Relaxed structures from a DFT study of Al(hfac) adsorbed on Al-terminated θ-CuAl2(001)

They can include metastable forms and reference structures, such as a clean host or a free molecule. Learned potentials proposed many of the starting structures, and made any amorphous part.

A slab (Al81C5Cu30F6HO2), relaxed in rev-vdW-DF2 with the first 60 atoms held:
125
Lattice="13.5152 0 0 0 13.5152 0 0 0 25" pbc="T T F"
Al 2.275 0.068 6
Al 5.474 0.428 6
Al 13.447 2.275 6
Al 3.131 2.635 6
Al 7.681 2.771 6
Al 10.88 3.131 6
Al 5.338 4.978 6
Al 8.537 5.338 6
Al 13.087 5.474 6
Al 2.771 5.834 6
Al 10.744 7.681 6
Al 0.428 8.041 6
Al 4.978 8.177 6
Al 8.177 8.537 6
Al 2.635 10.384 6
Al 5.834 10.744 6
Al 10.384 10.88 6
Al 0.068 11.24 6
Al 8.041 13.087 6
Al 11.24 13.447 6
Cu 0 0 7.218
Cu 9.461 1.352 7.218
Cu 5.406 2.703 7.218
Cu 1.352 4.055 7.218
Cu 10.812 5.406 7.218
Cu 6.758 6.758 7.218
Cu 2.703 8.109 7.218
Cu 12.164 9.461 7.218
Cu 8.109 10.812 7.218
Cu 4.055 12.164 7.218
Al 3.987 0.924 8.435
Al 7.186 1.284 8.435
Al 11.736 1.419 8.435
Al 1.419 1.779 8.435
Al 9.393 3.627 8.435
Al 12.591 3.987 8.435
Al 3.627 4.122 8.435
Al 6.826 4.482 8.435
Al 1.284 6.33 8.435
Al 4.482 6.69 8.435
Al 9.033 6.826 8.435
Al 12.232 7.186 8.435
Al 6.69 9.033 8.435
Al 9.889 9.393 8.435
Al 0.924 9.529 8.435
Al 4.122 9.889 8.435
Al 12.096 11.736 8.435
Al 1.779 12.096 8.435
Al 6.33 12.232 8.435
Al 9.529 12.591 8.435
Cu 0 0 9.653
Cu 9.461 1.352 9.653
Cu 5.406 2.703 9.653
Cu 1.352 4.055 9.653
Cu 10.812 5.406 9.653
Cu 6.758 6.758 9.653
Cu 2.703 8.109 9.653
Cu 12.164 9.461 9.653
Cu 8.109 10.812 9.653
Cu 4.055 12.164 9.653
Al 2.269 0.095 10.806
Al 5.504 0.432 10.797
Al 13.424 2.283 10.804
Al 3.125 2.619 10.796
Al 7.694 2.783 10.81
Al 10.89 3.127 10.812
Al 5.321 4.97 10.783
Al 8.533 5.319 10.805
Al 13.102 5.528 10.79
Al 2.785 5.824 10.793
Al 10.726 7.693 10.825
Al 8.183 8.534 10.806
Al 2.556 10.38 10.792
Al 5.845 10.723 10.822
Al 10.383 10.896 10.826
Al 0.059 11.24 10.817
Al 8.029 13.09 10.811
Al 11.227 13.427 10.816
Al 0.457 8.077 10.9
Al 4.995 8.199 10.873
Cu 13.506 0.01 12.121
Cu 9.46 1.353 12.123
Cu 5.419 2.703 12.107
Cu 1.339 4.044 12.101
Cu 10.815 5.419 12.127
Cu 6.762 6.743 12.098
Cu 2.749 8.085 12.149
Cu 8.078 10.803 12.145
Cu 4.048 12.237 12.096
Cu 12.153 9.465 12.155
Al 4.144 10.023 12.94
Al 4.509 6.469 13.034
Al 1.742 12.026 13.024
Al 3.958 0.973 13.093
Al 7.181 1.262 13.098
Al 11.743 1.471 13.089
Al 1.461 1.767 13.081
Al 9.355 3.645 13.093
Al 12.579 3.958 13.075
Al 3.595 4.055 13.116
Al 6.869 4.465 13.078
Al 1.249 6.275 13.111
Al 9.033 6.861 13.082
Al 12.297 7.165 13.091
Al 9.848 9.358 13.105
Al 12.044 11.767 13.108
Al 6.338 12.316 13.064
Al 9.556 12.581 13.095
Al 6.77 8.952 13.194
Al 0.799 9.548 13.341
Al 2.629 8.4 14.707
O 4.201 9.473 14.717
C 5.55 8.961 15.016
C 5.513 7.583 15.582
F 6.139 11.213 15.624
H 6.485 7.112 15.735
O 3.145 7.285 15.998
C 4.424 6.917 16.06
C 6.131 9.909 16.058
F 7.417 9.577 16.34
F 3.713 4.655 16.358
F 5.844 5.065 16.621
C 4.603 5.588 16.785
F 5.446 9.915 17.225
F 4.399 5.748 18.114

A slab (Al81C5Cu30F6HO2), relaxed in rev-vdW-DF2 with the first 60 atoms held:
125
Lattice="13.5152 0 0 0 13.5152 0 0 0 25" pbc="T T F"
Al 2.275 0.068 6
Al 5.474 0.428 6
Al 13.447 2.275 6
Al 3.131 2.635 6
Al 7.681 2.771 6
Al 10.88 3.131 6
Al 5.338 4.978 6
Al 8.537 5.338 6
Al 13.087 5.474 6
Al 2.771 5.834 6
Al 10.744 7.681 6
Al 0.428 8.041 6
Al 4.978 8.177 6
Al 8.177 8.537 6
Al 2.635 10.384 6
Al 5.834 10.744 6
Al 10.384 10.88 6
Al 0.068 11.24 6
Al 8.041 13.087 6
Al 11.24 13.447 6
Cu 0 0 7.218
Cu 9.461 1.352 7.218
Cu 5.406 2.703 7.218
Cu 1.352 4.055 7.218
Cu 10.812 5.406 7.218
Cu 6.758 6.758 7.218
Cu 2.703 8.109 7.218
Cu 12.164 9.461 7.218
Cu 8.109 10.812 7.218
Cu 4.055 12.164 7.218
Al 3.987 0.924 8.435
Al 7.186 1.284 8.435
Al 11.736 1.419 8.435
Al 1.419 1.779 8.435
Al 9.393 3.627 8.435
Al 12.591 3.987 8.435
Al 3.627 4.122 8.435
Al 6.826 4.482 8.435
Al 1.284 6.33 8.435
Al 4.482 6.69 8.435
Al 9.033 6.826 8.435
Al 12.232 7.186 8.435
Al 6.69 9.033 8.435
Al 9.889 9.393 8.435
Al 0.924 9.529 8.435
Al 4.122 9.889 8.435
Al 12.096 11.736 8.435
Al 1.779 12.096 8.435
Al 6.33 12.232 8.435
Al 9.529 12.591 8.435
Cu 0 0 9.653
Cu 9.461 1.352 9.653
Cu 5.406 2.703 9.653
Cu 1.352 4.055 9.653
Cu 10.812 5.406 9.653
Cu 6.758 6.758 9.653
Cu 2.703 8.109 9.653
Cu 12.164 9.461 9.653
Cu 8.109 10.812 9.653
Cu 4.055 12.164 9.653
Al 2.284 0.112 10.803
Al 5.482 0.441 10.812
Al 13.45 2.284 10.813
Al 7.675 2.789 10.821
Al 10.906 3.111 10.809
Al 5.328 5.006 10.769
Al 8.526 5.315 10.768
Al 13.117 5.493 10.808
Al 2.803 5.845 10.78
Al 10.713 7.689 10.842
Al 0.425 8.034 10.825
Al 2.617 10.382 10.794
Al 5.819 10.699 10.765
Al 0.081 11.215 10.811
Al 8.005 13.094 10.8
Al 11.216 13.397 10.803
Al 3.153 2.667 10.877
Al 4.986 8.155 10.877
Al 8.211 8.547 10.888
Al 10.361 10.827 10.866
Cu 9.446 1.376 12.136
Cu 1.426 4.071 12.147
Cu 10.872 5.36 12.095
Cu 6.773 6.801 12.069
Cu 8.111 10.811 12.131
Cu 4.031 12.203 12.101
Cu 13.514 13.513 12.122
Cu 5.406 2.764 12.155
Cu 2.759 8.078 12.168
Cu 12.119 9.435 12.173
Al 3.775 4.529 13.043
Al 9.09 6.693 13.044
Al 4.154 9.937 13.013
Al 3.964 0.958 13.104
Al 7.136 1.214 13.088
Al 11.752 1.474 13.078
Al 1.468 1.762 13.095
Al 9.293 3.679 13.059
Al 12.648 3.943 13.094
Al 6.821 4.577 13.127
Al 1.288 6.339 13.113
Al 12.31 7.139 13.085
Al 6.638 9.131 13.144
Al 0.941 9.528 13.103
Al 12.068 11.769 13.079
Al 1.751 12.024 13.062
Al 6.298 12.225 13.084
Al 9.539 12.637 13.082
Al 10.023 9.895 13.542
Al 4.766 7.012 13.562
O 6.898 8.608 14.933
Al 8.716 8.259 15.111
C 5.841 7.651 15.344
F 4.419 9.545 15.849
C 6.407 6.436 16.004
H 5.718 5.601 16.14
C 4.966 8.391 16.35
C 7.648 6.309 16.538
O 8.638 7.212 16.537
F 9.17 4.484 16.557
F 3.928 7.6 16.73
F 7.115 4.058 17.172
C 8.081 5.008 17.192
F 5.629 8.761 17.474
F 8.437 5.204 18.482

A slab (Al81C5Cu30F6HO2), relaxed in rev-vdW-DF2 with the first 60 atoms held:
125
Lattice="13.5152 0 0 0 13.5152 0 0 0 25" pbc="T T F"
Al 2.275 0.068 6
Al 5.474 0.428 6
Al 13.447 2.275 6
Al 3.131 2.635 6
Al 7.681 2.771 6
Al 10.88 3.131 6
Al 5.338 4.978 6
Al 8.537 5.338 6
Al 13.087 5.474 6
Al 2.771 5.834 6
Al 10.744 7.681 6
Al 0.428 8.041 6
Al 4.978 8.177 6
Al 8.177 8.537 6
Al 2.635 10.384 6
Al 5.834 10.744 6
Al 10.384 10.88 6
Al 0.068 11.24 6
Al 8.041 13.087 6
Al 11.24 13.447 6
Cu 0 0 7.218
Cu 9.461 1.352 7.218
Cu 5.406 2.703 7.218
Cu 1.352 4.055 7.218
Cu 10.812 5.406 7.218
Cu 6.758 6.758 7.218
Cu 2.703 8.109 7.218
Cu 12.164 9.461 7.218
Cu 8.109 10.812 7.218
Cu 4.055 12.164 7.218
Al 3.987 0.924 8.435
Al 7.186 1.284 8.435
Al 11.736 1.419 8.435
Al 1.419 1.779 8.435
Al 9.393 3.627 8.435
Al 12.591 3.987 8.435
Al 3.627 4.122 8.435
Al 6.826 4.482 8.435
Al 1.284 6.33 8.435
Al 4.482 6.69 8.435
Al 9.033 6.826 8.435
Al 12.232 7.186 8.435
Al 6.69 9.033 8.435
Al 9.889 9.393 8.435
Al 0.924 9.529 8.435
Al 4.122 9.889 8.435
Al 12.096 11.736 8.435
Al 1.779 12.096 8.435
Al 6.33 12.232 8.435
Al 9.529 12.591 8.435
Cu 0 0 9.653
Cu 9.461 1.352 9.653
Cu 5.406 2.703 9.653
Cu 1.352 4.055 9.653
Cu 10.812 5.406 9.653
Cu 6.758 6.758 9.653
Cu 2.703 8.109 9.653
Cu 12.164 9.461 9.653
Cu 8.109 10.812 9.653
Cu 4.055 12.164 9.653
Al 2.292 0.073 10.795
Al 5.497 0.413 10.8
Al 13.404 2.265 10.824
Al 3.133 2.602 10.783
Al 7.681 2.8 10.79
Al 5.312 4.99 10.772
Al 8.53 5.325 10.806
Al 13.084 5.536 10.774
Al 2.788 5.836 10.813
Al 0.423 8.04 10.822
Al 4.981 8.204 10.802
Al 8.237 8.519 10.793
Al 2.623 10.387 10.817
Al 5.838 10.736 10.816
Al 10.403 10.893 10.832
Al 0.093 11.23 10.813
Al 8.037 13.105 10.818
Al 11.238 13.445 10.798
Al 10.878 3.123 10.913
Al 10.771 7.639 10.896
Cu 0.02 0.007 12.124
Cu 5.399 2.684 12.088
Cu 1.406 4.046 12.096
Cu 10.793 5.35 12.145
Cu 6.745 6.793 12.089
Cu 2.7 8.101 12.135
Cu 8.131 10.822 12.132
Cu 4.074 12.154 12.116
Cu 9.475 1.397 12.162
Cu 12.168 9.433 12.175
Al 12.698 3.932 12.944
Al 1.536 1.748 13.021
Al 1.171 6.351 13.028
Al 3.993 0.913 13.095
Al 7.172 1.268 13.079
Al 9.146 3.664 13.136
Al 3.664 4.14 13.078
Al 6.697 4.536 13.076
Al 4.47 6.637 13.07
Al 8.982 6.831 13.142
Al 6.667 9.056 13.074
Al 9.854 9.304 13.08
Al 0.956 9.594 13.098
Al 4.174 9.87 13.087
Al 12.085 11.747 13.089
Al 1.799 12.073 13.091
Al 6.362 12.295 13.087
Al 9.585 12.599 13.08
Al 11.695 1.177 13.27
Al 12.188 7.178 13.334
O 12.22 3.706 14.738
Al 11.005 5.234 14.776
O 9.576 3.988 15.005
C 11.972 2.306 15.119
F 0.855 2.1 15.352
C 10.756 2.122 15.929
C 9.673 2.911 15.868
C 13.153 1.874 15.972
F 7.321 2.566 16.016
F 13.099 0.551 16.255
H 10.742 1.278 16.619
C 8.467 2.744 16.746
F 13.24 2.538 17.149
F 8.258 3.846 17.51
F 8.583 1.68 17.57

A slab (Al81C5Cu30F6HO2), relaxed in rev-vdW-DF2 with the first 60 atoms held:
125
Lattice="13.5152 0 0 0 13.5152 0 0 0 25" pbc="T T F"
Al 2.275 0.068 6
Al 5.474 0.428 6
Al 13.447 2.275 6
Al 3.131 2.635 6
Al 7.681 2.771 6
Al 10.88 3.131 6
Al 5.338 4.978 6
Al 8.537 5.338 6
Al 13.087 5.474 6
Al 2.771 5.834 6
Al 10.744 7.681 6
Al 0.428 8.041 6
Al 4.978 8.177 6
Al 8.177 8.537 6
Al 2.635 10.384 6
Al 5.834 10.744 6
Al 10.384 10.88 6
Al 0.068 11.24 6
Al 8.041 13.087 6
Al 11.24 13.447 6
Cu 0 0 7.218
Cu 9.461 1.352 7.218
Cu 5.406 2.703 7.218
Cu 1.352 4.055 7.218
Cu 10.812 5.406 7.218
Cu 6.758 6.758 7.218
Cu 2.703 8.109 7.218
Cu 12.164 9.461 7.218
Cu 8.109 10.812 7.218
Cu 4.055 12.164 7.218
Al 3.987 0.924 8.435
Al 7.186 1.284 8.435
Al 11.736 1.419 8.435
Al 1.419 1.779 8.435
Al 9.393 3.627 8.435
Al 12.591 3.987 8.435
Al 3.627 4.122 8.435
Al 6.826 4.482 8.435
Al 1.284 6.33 8.435
Al 4.482 6.69 8.435
Al 9.033 6.826 8.435
Al 12.232 7.186 8.435
Al 6.69 9.033 8.435
Al 9.889 9.393 8.435
Al 0.924 9.529 8.435
Al 4.122 9.889 8.435
Al 12.096 11.736 8.435
Al 1.779 12.096 8.435
Al 6.33 12.232 8.435
Al 9.529 12.591 8.435
Cu 0 0 9.653
Cu 9.461 1.352 9.653
Cu 5.406 2.703 9.653
Cu 1.352 4.055 9.653
Cu 10.812 5.406 9.653
Cu 6.758 6.758 9.653
Cu 2.703 8.109 9.653
Cu 12.164 9.461 9.653
Cu 8.109 10.812 9.653
Cu 4.055 12.164 9.653
Al 2.271 0.08 10.819
Al 5.483 0.429 10.809
Al 13.436 2.273 10.82
Al 3.131 2.61 10.814
Al 7.692 2.804 10.818
Al 10.907 3.119 10.805
Al 5.337 4.992 10.824
Al 8.542 5.342 10.806
Al 13.106 5.474 10.784
Al 2.804 5.823 10.795
Al 0.427 8.014 10.789
Al 4.992 8.199 10.804
Al 8.186 8.519 10.829
Al 2.582 10.404 10.788
Al 5.805 10.738 10.798
Al 10.434 10.939 10.788
Al 8.014 13.109 10.803
Al 11.242 13.452 10.816
Al 10.715 7.678 10.874
Al 0.016 11.233 10.898
Cu 9.451 1.363 12.123
Cu 5.418 2.72 12.129
Cu 1.37 4.037 12.11
Cu 10.83 5.388 12.099
Cu 6.788 6.781 12.147
Cu 2.724 8.105 12.102
Cu 12.152 9.404 12.147
Cu 8.044 10.864 12.095
Cu 4.019 12.177 12.116
Cu 13.506 0.002 12.151
Al 9.766 9.461 12.937
Al 12.401 7.035 13.027
Al 9.606 12.578 13.018
Al 3.96 0.946 13.095
Al 7.162 1.225 13.082
Al 11.731 1.472 13.111
Al 1.476 1.769 13.098
Al 9.378 3.642 13.087
Al 12.607 3.939 13.081
Al 3.648 4.18 13.084
Al 6.889 4.487 13.092
Al 1.362 6.301 13.112
Al 4.489 6.664 13.09
Al 6.591 9.084 13.06
Al 0.983 9.518 13.105
Al 4.118 9.906 13.095
Al 1.746 12.026 13.085
Al 6.281 12.277 13.107
Al 9.054 6.706 13.192
Al 12.156 11.835 13.349
O 10.168 9.072 14.712
Al 11.975 9.674 14.702
C 9.762 7.688 15.016
C 10.879 6.89 15.595
F 7.606 8.58 15.603
H 10.666 5.832 15.753
C 8.646 7.801 16.048
O 12.548 8.598 15.999
C 12.067 7.357 16.07
F 8.132 6.577 16.33
F 0.78 6.543 16.359
F 12.671 5.111 16.662
C 13.017 6.416 16.801
F 9.046 8.355 17.216
F 13.029 6.697 18.126
